Relaxed point defects in AgCd2InS4 (Cm)

Each is one defect in a periodic cell, named by the atoms that it adds and removes. Nearby atoms may have rearranged, and its site needn't be the most stable one. Unless it was free, the lattice is the bulk crystal's, which may come from another functional.

In in place of one S atom (Ag6Cd12In7S23, charge -1), relaxed in r2SCAN+rVV10:
48
Lattice="4.2567 -6.1656 6.3924 4.2567 6.1656 6.3924 -10.7961 -6.1656 6.3266" pbc="T T T"
In -1.931 -2.057 3.275
Cd 2.043 -0.066 3.58
S 0.349 -2.048 4.261
S 0.411 2.007 4.258
S -7.057 -4.12 4.35
S -3.665 -2.081 4.957
In 3.62 -0.038 5.815
Ag -3.215 -4.166 6.312
Cd 0.235 -2.031 6.802
Cd 0.231 2.021 6.796
Cd 0.199 -6.163 6.905
Cd -7.142 -4.2 6.934
S -8.63 -6.157 7.375
S -1.014 -4.08 7.502
S -1.046 -0.005 7.489
S 2.463 -2.117 8.149
S 2.456 2.107 8.142
S 2.429 -6.171 8.186
S -4.942 -4.144 8.222
In 2.497 0 9.535
In -5.029 -2.091 9.613
In 2.384 -4.127 9.674
Cd -1.496 -8.213 9.943
Cd -1.468 -4.115 9.948
Cd -1.463 0.001 9.932
In -5.304 -6.156 9.96
Cd 6.038 -2.115 10.076
Cd 6.012 2.108 10.068
S -2.741 -6.158 10.693
S -2.786 -2.049 10.746
S 4.721 -0.011 10.722
S 0.723 0.003 11.195
S -6.835 -10.204 11.277
S 0.632 -4.08 11.336
S -6.821 -2.147 11.297
Ag 1.013 -6.162 12.671
Ag 1.057 -1.991 12.697
Ag -6.188 -8.647 13.023
Ag -6.188 -3.786 12.995
Cd -2.909 -6.152 13.187
Cd -2.874 -1.941 13.332
S 3.256 -2.091 13.895
S -4.023 -8.231 14.027
S -4.007 -4.073 14.036
S -0.736 -6.167 14.61
S -0.667 -2.01 14.61
In -0.782 -4.067 15.989
Ag -2.336 -6.168 18.984

In in place of one S atom (Ag6Cd12In7S23, charge -3), relaxed in r2SCAN+rVV10:
48
Lattice="4.2567 -6.1656 6.3924 4.2567 6.1656 6.3924 -10.7961 -6.1656 6.3266" pbc="T T T"
In -1.904 -2.028 3.301
Cd 2.117 -0.06 3.88
S 0.364 -2.087 4.31
S 0.416 2.031 4.303
S -7.069 -4.143 4.366
S -3.637 -2.154 4.982
Ag -3.286 -4.415 6.247
Ag -3.159 -0.017 6.186
In 3.74 -0.036 6.184
Cd 0.164 2.116 6.842
Cd 0.18 -2.126 6.855
Cd 0.182 -6.176 7.012
Cd -7.198 -4.21 6.961
S -1.021 -0.008 7.468
S -8.65 -6.153 7.58
S -1.159 -4.126 7.561
S 2.425 2.625 7.822
S 2.433 -2.615 7.872
S -4.959 -4.109 8.153
S 2.418 -6.168 8.25
In 2.674 0.011 8.968
In -4.982 -2.057 9.504
In 2.391 -4.163 9.715
Cd -1.402 0.002 9.942
Cd -1.488 -8.204 10.005
In -5.468 -6.126 9.969
Cd -1.463 -4.131 10.021
Cd 6.018 -2.039 10.186
Cd 5.997 2.013 10.175
S -2.787 -6.163 10.713
S -2.797 -2.028 10.766
S 0.872 0.005 10.899
S 4.705 -0.019 10.882
S -6.748 -10.305 11.195
S -6.733 -2.05 11.208
S 0.647 -4.028 11.387
Ag 0.941 -1.753 12.627
Ag 8.483 -0.004 12.769
Ag -6.111 -8.808 12.992
Ag -6.097 -3.618 12.957
Cd -2.976 -6.154 13.19
Cd -2.928 -1.92 13.365
S 3.081 -2.051 13.938
S -4.049 -8.229 14.103
S -4.019 -4.073 14.114
S -0.706 -6.162 14.483
S -0.696 -2.018 14.57
In -0.739 -4.091 15.884

In in place of one S atom (Ag6Cd12In7S23, charge -2, atomic moments summing to 0.6 μB), relaxed in r2SCAN+rVV10:
48
Lattice="4.2567 -6.1656 6.3924 4.2567 6.1656 6.3924 -10.7961 -6.1656 6.3266" pbc="T T T"
In -1.934 -2.009 3.307
Cd 2.025 -0.048 3.855
S 0.352 -2.096 4.287
S 0.393 2.053 4.282
S -7.043 -4.159 4.378
S -3.644 -2.165 5.01
In 3.674 -0.026 6.076
Ag -3.293 -4.427 6.258
Cd 0.178 -2.113 6.826
Cd 0.165 2.109 6.818
Cd 0.143 -6.168 6.945
Cd -7.173 -4.216 6.972
S -1.029 -0.006 7.435
S -1.143 -4.113 7.543
S -8.625 -6.157 7.601
S 2.419 -2.437 8.009
S 2.408 2.424 7.992
S 2.392 -6.176 8.203
S -4.952 -4.174 8.222
In 2.708 0.001 9.047
In -4.976 -2.077 9.542
In 2.354 -4.183 9.709
Cd -1.391 0.001 9.9
Cd -1.47 -8.232 9.996
Cd -1.448 -4.102 10.009
In -5.329 -6.144 10.053
Cd 6.036 -2.059 10.101
Cd 6.021 2.042 10.098
S -2.723 -6.163 10.721
S -2.775 -2.011 10.774
S 4.699 -0.013 10.776
S 0.907 0.005 10.865
S -6.775 -10.304 11.205
S -6.769 -2.051 11.22
S 0.64 -4.008 11.407
Ag 1.063 -6.176 12.568
Ag 0.943 -1.735 12.641
Ag -6.524 -0.004 12.708
Ag -6.183 -8.799 13.005
Ag -6.177 -3.607 12.988
Cd -2.915 -6.156 13.205
Cd -2.904 -1.923 13.371
S 3.103 -2.056 13.923
S -4.063 -8.232 14.023
S -4.04 -4.076 14.035
S -0.694 -6.168 14.528
S -0.688 -1.971 14.626
In -0.726 -4.08 15.92

In in place of one Ag atom (Ag5Cd12In7S24, charge +2), relaxed in r2SCAN+rVV10:
48
Lattice="4.2567 -6.1656 6.3924 4.2567 6.1656 6.3924 -10.7961 -6.1656 6.3266" pbc="T T T"
In -1.748 -2.137 3.323
Cd 1.794 -0.001 3.682
S -7.028 -4.123 4.364
S 0.494 -2.062 4.409
S 0.495 2.061 4.41
S -3.55 -2.014 4.909
In -10.771 -6.159 6.321
Ag -3.23 -4.066 6.318
Ag -3.198 0.008 6.352
Cd -7.247 -4.06 6.893
Cd 0.128 -6.17 6.957
Cd 0.24 -2.056 6.986
Cd 0.241 2.051 6.987
S -8.602 -6.168 7.491
S -1.056 -4.093 7.549
S -1.025 -0.002 7.55
S 2.496 -6.164 8.185
S -5.046 -4.11 8.197
S 2.515 -2.033 8.208
S 2.515 2.036 8.207
In -4.97 -2.046 9.612
In -4.992 -6.166 9.679
In 2.509 -4.024 9.718
In 2.455 0.003 9.699
Cd -1.428 -8.217 9.99
Cd -1.431 -4.118 9.989
Cd 6.016 -2.03 10.035
Cd -1.39 -0.004 9.989
Cd 6.025 2.032 10.038
S -2.772 -6.168 10.769
S -2.774 -2.046 10.757
S 4.715 0.001 10.811
S -6.835 -6.16 11.25
S -6.802 -10.293 11.321
S 0.705 -4.141 11.301
S -6.806 -2.024 11.318
S 0.701 0.007 11.359
Ag -6.46 -8.151 12.725
Ag -6.461 -4.156 12.714
Ag 1.024 -2.085 12.709
Cd -3.036 -6.167 13.311
Cd -2.996 -2.115 13.286
S -4.287 -8.227 13.947
S -4.294 -4.113 13.947
S 3.197 -2.079 13.941
S -0.779 -6.163 14.568
S -0.792 -2.055 14.589
In -0.71 -4.115 16.007

In in place of one Cd atom (Ag6Cd11In7S24, charge +1), loosely relaxed in r2SCAN+rVV10:
48
Lattice="4.2567 -6.1656 6.3924 4.2567 6.1656 6.3924 -10.7961 -6.1656 6.3266" pbc="T T T"
In -1.795 -2.046 3.283
In 1.817 0.001 3.63
S -7.044 -4.122 4.382
S 0.516 -2.001 4.379
S 0.517 2.004 4.379
S -3.561 -2.053 4.929
Ag -3.212 -4.105 6.335
Ag -3.218 0.005 6.326
Cd -7.262 -4.083 6.933
Cd 0.245 -6.164 6.968
Cd 0.268 -2.046 7.001
Cd 0.268 2.047 7
S -1.019 -4.099 7.54
S -1.028 0 7.532
S -8.569 -6.169 7.574
S 2.521 -6.163 8.215
S -5.025 -4.106 8.194
S 2.526 -2.052 8.239
S 2.529 2.054 8.234
In -5.022 -6.167 9.634
In 2.46 -4.119 9.681
In -5.032 -2.047 9.67
In 2.481 0.004 9.718
Cd -1.442 -8.227 9.99
Cd -1.447 -4.106 9.988
Cd 6.1 -2.022 10.017
Cd -1.435 -0.003 9.981
Cd 6.103 2.031 10.015
S -2.801 -6.169 10.76
S -2.79 -2.046 10.774
S 4.737 0.003 10.799
S -6.896 -6.164 11.247
S -6.831 -10.263 11.289
S 0.691 -4.104 11.323
S -6.834 -2.053 11.292
S 0.682 0.005 11.33
Ag -6.49 -8.214 12.696
Ag -6.489 -4.108 12.682
Ag 1.052 -2.048 12.725
Ag -6.484 0.011 12.683
Cd -3.001 -6.167 13.331
Cd -3.006 -2.091 13.325
S -4.313 -8.215 13.898
S -4.317 -4.122 13.896
S 3.241 -2.065 13.933
S -0.756 -6.165 14.587
S -0.766 -2.059 14.583
In -0.77 -4.117 16.062

Ag in place of one Cd atom (Ag13Cd23In12S48, charge -1), relaxed in r2SCAN+rVV10:
96
Lattice="3.2697 12.3312 -6.3595 -3.2697 12.3312 6.3595 15.0528 0 0.0658" pbc="T T T"
Cd 14.322 12.329 -5.702
S 5.502 12.328 -5.165
S 13.03 10.274 -5.142
S 13.03 14.383 -5.143
S 9.041 10.284 -4.467
S 9.041 14.375 -4.467
S 16.563 12.33 -4.448
In 16.555 6.171 -2.984
In 9.008 8.232 -3.015
In 16.582 10.279 -2.96
In 8.976 12.329 -2.958
In 16.583 14.382 -2.961
In 9.008 16.427 -3.015
In 16.555 18.489 -2.984
Cd 12.616 6.164 -2.686
Cd 5.072 8.267 -2.723
Cd 12.614 10.279 -2.691
Ag 5.107 12.327 -2.719
Cd 12.613 14.378 -2.691
Cd 5.072 16.39 -2.724
Cd 12.616 18.493 -2.686
S 3.753 6.17 -1.966
S 3.752 10.289 -1.966
S 3.753 14.369 -1.967
S 3.754 18.487 -1.966
S 11.268 4.109 -1.923
S 11.269 8.218 -1.925
S 11.279 12.329 -1.925
S 11.27 16.44 -1.925
S 11.268 20.549 -1.923
S 7.218 4.106 -1.386
S 14.753 6.162 -1.359
S 7.216 8.215 -1.387
S 14.746 10.275 -1.364
S 7.205 12.332 -1.356
S 14.746 14.389 -1.365
S 7.217 16.449 -1.387
S 14.753 18.502 -1.359
S 7.218 20.557 -1.386
Ag 7.559 2.049 0.022
Ag 0.069 4.109 -0.012
Ag 7.573 6.165 0.012
Ag 0.061 8.224 -0.023
Ag 7.58 10.285 0.006
Ag 0.062 12.333 -0.026
Ag 7.58 14.38 0.006
Ag 0.062 16.44 -0.024
Ag 7.573 18.5 0.013
Ag 0.067 20.555 -0.011
Ag 7.56 22.614 0.022
Cd 3.502 2.009 0.629
Cd 3.517 6.162 0.604
Cd 11.05 8.217 0.647
Cd 3.52 10.275 0.562
Cd 11.041 12.328 0.638
Cd 3.521 14.381 0.561
Cd 11.05 16.439 0.646
Cd 3.517 18.493 0.605
Cd 3.5 22.646 0.63
Cd 11.045 4.103 0.65
Cd 11.044 20.553 0.65
S 2.264 4.104 1.19
S 9.768 6.162 1.224
S 2.251 8.218 1.194
S 9.775 10.268 1.228
S 2.252 12.328 1.195
S 9.775 14.389 1.228
S 2.251 16.437 1.194
S 9.768 18.494 1.224
S 2.263 20.551 1.19
S 13.296 4.111 1.905
S 5.772 6.163 1.883
S 13.304 8.218 1.91
S 5.769 10.27 1.874
S 13.3 12.33 1.91
S 5.769 14.39 1.874
S 13.304 16.442 1.91
S 5.771 18.497 1.883
S 13.295 20.55 1.906
In 5.741 8.222 3.344
In 5.741 12.33 3.335
In 5.741 16.438 3.344
In 13.28 10.276 3.384
In 13.28 14.384 3.383
Cd 1.815 8.216 3.635
Cd 1.807 12.328 3.635
Cd 1.815 16.44 3.635
Cd 9.345 10.274 3.673
Cd 9.345 14.383 3.673
S 0.477 10.267 4.398
S 7.993 12.329 4.437
S 0.477 14.391 4.398
S 11.476 10.275 5.002
S 3.947 12.331 4.966
S 11.476 14.388 5.002
Ag -3.201 12.332 6.349
